Relaxed structures: Pnma Sb2S3(100) on Fd-3m C(110)

2 cells of Sb2S3(100) on 9 of C(110), with [010] along [1-1-4]; the film is strained by −1.7% and −4.9% in the plane and +3.4% along its normal. The learned potential PET-MAD placed the film on the substrate, for up to three pairs of terminations. DFT then relaxed up to 6 Å on each side of the interface, with the rest of the substrate held and the rest of the film rigid, and the same atoms of each slab alone.

The interface (198 C, 18 H, 48 S and 32 Sb atoms), relaxed in r2SCAN+rVV10:
296
Lattice="2.5165 7.1176 0 -10.0658 3.5588 0 0 0 51.84" pbc="T T F"
H -2.518 1.197 6.713
H -0.001 1.197 6.713
H -8.808 3.25 6.713
H -6.292 3.25 6.713
H -3.775 3.25 6.713
H -1.259 3.25 6.713
H -7.551 4.755 6.713
H -5.034 4.755 6.713
H -2.518 4.755 6.713
H -0.001 4.755 6.713
H -8.808 6.809 6.713
H -6.292 6.809 6.713
H -3.775 6.809 6.713
H -1.259 6.809 6.713
H 1.257 6.809 6.713
H -7.551 8.314 6.713
H -5.034 8.314 6.713
H -2.518 8.314 6.713
C -5.033 1.797 7.624
C -2.517 1.797 7.624
C 0 1.797 7.624
C -6.291 2.65 7.624
C -3.775 2.65 7.624
C -1.258 2.65 7.624
C -7.55 5.356 7.624
C -5.033 5.356 7.624
C -2.517 5.356 7.624
C 0 5.356 7.624
C -8.808 6.209 7.624
C -6.291 6.209 7.624
C -3.775 6.209 7.624
C -1.258 6.209 7.624
C 1.258 6.209 7.624
C -7.55 8.915 7.624
C -5.033 8.915 7.624
C -6.291 9.768 7.624
C 0 0.886 8.853
C -8.808 3.561 8.852
C -6.292 3.561 8.852
C -3.775 3.561 8.852
C -1.259 3.561 8.852
C 1.258 3.561 8.852
C -7.55 4.444 8.853
C -5.033 4.444 8.853
C -2.517 4.444 8.853
C 0 4.445 8.853
C -6.292 7.12 8.852
C -3.775 7.12 8.852
C -1.259 7.12 8.852
C 1.258 7.12 8.852
C -7.55 8.003 8.853
C -5.033 8.003 8.853
C -2.517 8.003 8.853
C 0 8.003 8.853
C -2.516 1.778 10.109
C 0 1.778 10.109
C -6.292 2.669 10.108
C -3.775 2.669 10.108
C -1.259 2.669 10.108
C -7.549 5.337 10.109
C -5.033 5.337 10.109
C -2.516 5.337 10.109
C 0 5.337 10.109
C -8.808 6.228 10.108
C -6.292 6.228 10.108
C -3.775 6.228 10.108
C -1.259 6.228 10.108
C 1.258 6.228 10.108
C -7.549 8.896 10.109
C -5.033 8.896 10.109
C -2.516 8.896 10.109
C -6.292 9.786 10.108
C -2.516 0.89 11.363
C 0 0.89 11.363
C -8.808 3.559 11.363
C -6.291 3.559 11.363
C -3.775 3.559 11.363
C -1.258 3.559 11.363
C 1.258 3.559 11.363
C -7.549 4.449 11.363
C -5.033 4.449 11.363
C -2.517 4.449 11.363
C 0 4.449 11.363
C -6.291 7.118 11.363
C -3.775 7.118 11.363
C -1.258 7.118 11.363
C 1.258 7.118 11.363
C -7.549 8.007 11.363
C -5.033 8.007 11.363
C -2.517 8.007 11.363
C -5.033 1.779 12.621
C -2.517 1.779 12.621
C 0 1.779 12.621
C -6.291 2.669 12.621
C -3.775 2.669 12.621
C -1.258 2.669 12.621
C -7.549 5.338 12.621
C -5.033 5.338 12.621
C -2.517 5.338 12.621
C 0 5.338 12.621
C -8.808 6.228 12.621
C -6.291 6.228 12.621
C -3.775 6.228 12.621
C -1.258 6.228 12.621
C 1.258 6.228 12.621
C -7.549 8.897 12.621
C -5.033 8.897 12.621
C -6.291 9.787 12.621
C -2.516 0.89 13.879
C 0 0.89 13.879
C -8.808 3.559 13.879
C -6.291 3.559 13.879
C -3.775 3.559 13.879
C -1.258 3.559 13.879
C 1.258 3.559 13.879
C -7.549 4.449 13.879
C -5.033 4.449 13.879
C -2.517 4.449 13.879
C 0 4.449 13.879
C -6.291 7.118 13.879
C -3.775 7.118 13.879
C -1.258 7.118 13.879
C 1.258 7.118 13.879
C -7.549 8.007 13.879
C -5.033 8.007 13.879
C -2.517 8.007 13.879
C -5.033 1.779 15.138
C -2.517 1.779 15.138
C 0 1.779 15.138
C -6.291 2.669 15.138
C -3.775 2.669 15.138
C -1.258 2.669 15.138
C -7.549 5.338 15.138
C -5.033 5.338 15.138
C -2.517 5.338 15.138
C 0 5.338 15.138
C -8.808 6.228 15.138
C -6.291 6.228 15.138
C -3.775 6.228 15.138
C -1.258 6.228 15.138
C 1.258 6.228 15.138
C -7.549 8.897 15.138
C -5.033 8.897 15.138
C -6.291 9.787 15.138
C -2.516 0.89 16.396
C 0 0.89 16.396
C -8.808 3.559 16.396
C -6.291 3.559 16.396
C -3.775 3.559 16.396
C -1.258 3.559 16.396
C 1.258 3.559 16.396
C -7.549 4.449 16.396
C -5.033 4.449 16.396
C -2.517 4.449 16.396
C 0 4.449 16.396
C -6.291 7.118 16.396
C -3.775 7.118 16.396
C -1.258 7.118 16.396
C 1.258 7.118 16.396
C -7.549 8.007 16.396
C -5.033 8.007 16.396
C -2.517 8.007 16.396
C -2.523 1.779 17.646
C -6.296 2.667 17.646
C -5.032 5.332 17.646
C -6.285 6.23 17.643
C 1.264 6.239 17.643
C -7.551 8.905 17.645
C 0.004 1.792 17.657
C -3.778 2.657 17.66
C -1.26 2.666 17.66
C -7.548 5.335 17.657
C -2.513 5.338 17.661
C 0.003 5.339 17.659
C -8.803 6.221 17.653
C -3.779 6.224 17.667
C -1.257 6.227 17.656
C -5.029 8.903 17.655
C -2.527 8.89 17.655
C -6.294 9.796 17.664
C 0.009 0.943 18.935
C -1.251 3.541 18.927
C -8.834 3.578 18.942
C -6.299 3.557 18.888
C -3.78 3.589 18.945
C -5.035 4.427 18.894
C -2.514 4.435 18.918
C -7.535 4.456 18.936
C -8.784 7.095 18.911
C -6.266 7.145 18.888
C -1.277 7.143 18.942
C 1.262 7.182 18.919
C -7.55 7.991 18.877
C -5.04 8.034 18.92
C -0.002 7.999 18.925
C 0.012 4.392 18.956
C -3.78 7.087 18.962
C -2.541 7.97 18.959
C -2.553 1.834 20.048
C -0.021 5.478 20.021
C -1.243 6.146 20.026
C 1.196 6.182 19.976
C -5.037 1.858 20.067
C -3.796 2.534 20.052
C -5.037 5.288 20.109
C -6.193 6.252 20.091
C -7.674 8.872 20.11
C -6.301 2.667 20.152
C -1.348 2.672 20.231
C -2.449 5.315 20.196
C -7.431 5.397 20.181
C -3.791 6.126 20.241
C -8.684 6.261 20.221
C -5.071 8.951 20.213
C -6.418 9.774 20.203
C 0.078 1.823 20.287
S -9.616 3.975 21.534
S -1.958 3.987 21.511
S -8.256 7.645 21.483
Sb -6.279 4.216 21.716
Sb -5.032 7.358 21.736
S -0.216 6.418 23.299
Sb 0.286 4.242 24.309
S -3.63 9.116 24.598
S -4.798 5.56 24.725
Sb -1.063 0.459 24.805
Sb -3.966 3.154 25.134
S -7.816 8.896 25.408
Sb -2.264 6.643 25.564
S -8.261 4.806 25.666
S -1.32 4.343 26.21
Sb -7.456 2.816 26.598
S -0.278 7.99 26.604
Sb -5.533 5.954 27.049
S -4.913 3.503 27.447
S -3.343 6.873 27.784
S 0.959 3.515 28.674
S 2.217 7.074 28.674
Sb -1.283 2.321 29.349
Sb -0.025 5.88 29.349
S -7.193 4.387 29.625
S -5.935 7.946 29.625
S -2.276 4.665 30.586
S -1.018 8.224 30.586
Sb -7.753 6.588 30.787
Sb -6.495 10.147 30.787
Sb -4.935 3.617 31.413
Sb -3.677 7.176 31.413
S -0.328 1.967 31.62
S 0.931 5.525 31.62
S -5.481 5.815 32.588
S -4.222 9.374 32.588
Sb -1.336 4.31 32.867
Sb -0.078 7.869 32.867
S -3.576 3.119 33.527
S -2.318 6.678 33.527
S -7.98 6.686 34.587
S -6.721 10.245 34.587
Sb -7.003 4.318 35.264
Sb -5.745 7.877 35.264
S -1.086 2.246 35.542
S 0.172 5.805 35.542
S -4.742 5.529 36.502
S -3.483 9.088 36.502
Sb 0.734 3.606 36.702
Sb 1.992 7.164 36.702
Sb -3.341 3.026 37.333
Sb -2.083 6.585 37.333
S -7.948 4.665 37.542
S -6.69 8.224 37.542
S -1.535 4.386 38.502
S -0.277 7.945 38.502
Sb -5.685 5.875 38.78
Sb -4.427 9.433 38.78
S -4.703 3.518 39.45
S -3.445 7.077 39.45
S 0.953 3.504 40.472
S 2.211 7.063 40.472
Sb -1.338 2.307 41.187
Sb -0.08 5.866 41.187
S -7.14 4.364 41.502
S -5.882 7.923 41.502
S -2.28 4.648 42.428
S -1.022 8.207 42.428
Sb -7.801 6.599 42.573
Sb -6.543 10.158 42.573
S -0.301 1.946 43.405
S 0.958 5.505 43.405
Sb -5.111 3.652 43.463
Sb -3.852 7.211 43.463
Sb -1.355 4.321 44.683
S -5.58 5.818 44.659
Sb -0.097 7.88 44.683
S -4.322 9.377 44.659
S -3.501 3.078 45.464
S -2.243 6.637 45.464

The strained slab of Pnma Sb2S3(100) alone (48 S and 32 Sb atoms), relaxed in r2SCAN+rVV10:
80
Lattice="2.5165 7.1176 0 -10.0658 3.5588 0 0 0 35.84" pbc="T T F"
S -7.893 6.766 6.505
S -6.635 10.326 6.503
S -1.168 2.387 7.322
Sb -6.998 4.449 7.296
S 0.089 5.947 7.323
Sb -5.741 8.008 7.298
Sb 0.58 3.771 8.498
Sb 1.84 7.329 8.497
S -4.701 5.637 8.586
S -3.442 9.196 8.585
Sb -3.357 3.161 9.422
Sb -2.099 6.721 9.424
S -7.933 4.778 9.536
S -6.676 8.337 9.537
S -1.453 4.489 10.495
S -0.193 8.047 10.494
Sb -5.722 5.997 10.805
Sb -4.463 9.555 10.804
S -4.686 3.631 11.508
S -3.429 7.188 11.511
S 0.99 3.633 12.527
S 2.248 7.192 12.527
Sb -1.252 2.439 13.202
Sb 0.006 5.998 13.202
S -7.162 4.505 13.478
S -5.904 8.064 13.478
S -2.246 4.783 14.439
S -0.987 8.342 14.439
Sb -7.722 6.706 14.641
Sb -6.464 10.265 14.641
Sb -4.904 3.735 15.266
Sb -3.646 7.294 15.266
S -0.297 2.085 15.474
S 0.961 5.643 15.474
S -6.708 2.374 16.442
S -5.45 5.933 16.442
Sb -1.306 4.428 16.72
Sb -0.047 7.987 16.72
S -3.545 3.237 17.38
S -2.287 6.796 17.38
S -7.949 6.804 18.44
S -6.691 10.363 18.44
Sb -6.972 4.436 19.117
Sb -5.714 7.995 19.117
S -1.055 2.364 19.395
S 0.203 5.923 19.395
S -4.711 5.647 20.356
S -3.453 9.206 20.356
Sb 0.765 3.724 20.556
Sb 2.023 7.282 20.556
Sb -3.31 3.144 21.186
Sb -2.052 6.703 21.186
S -7.917 4.783 21.396
S -6.659 8.342 21.396
S -1.504 4.504 22.355
S -0.246 8.063 22.355
Sb -5.654 5.993 22.633
Sb -4.396 9.551 22.633
S -4.672 3.636 23.303
S -3.414 7.195 23.303
S 0.984 3.622 24.326
S 2.242 7.181 24.326
Sb -1.307 2.425 25.04
Sb -0.049 5.984 25.04
S -7.11 4.482 25.355
S -5.851 8.041 25.355
S -2.25 4.766 26.282
S -0.992 8.325 26.282
Sb -7.771 6.717 26.426
Sb -6.513 10.275 26.426
S -0.27 2.064 27.258
Sb -5.08 3.77 27.316
S 0.988 5.623 27.258
Sb -3.821 7.329 27.316
Sb -1.324 4.439 28.536
S -5.55 5.936 28.512
Sb -0.066 7.998 28.536
S -4.291 9.495 28.512
S -3.47 3.196 29.318
S -2.212 6.755 29.318
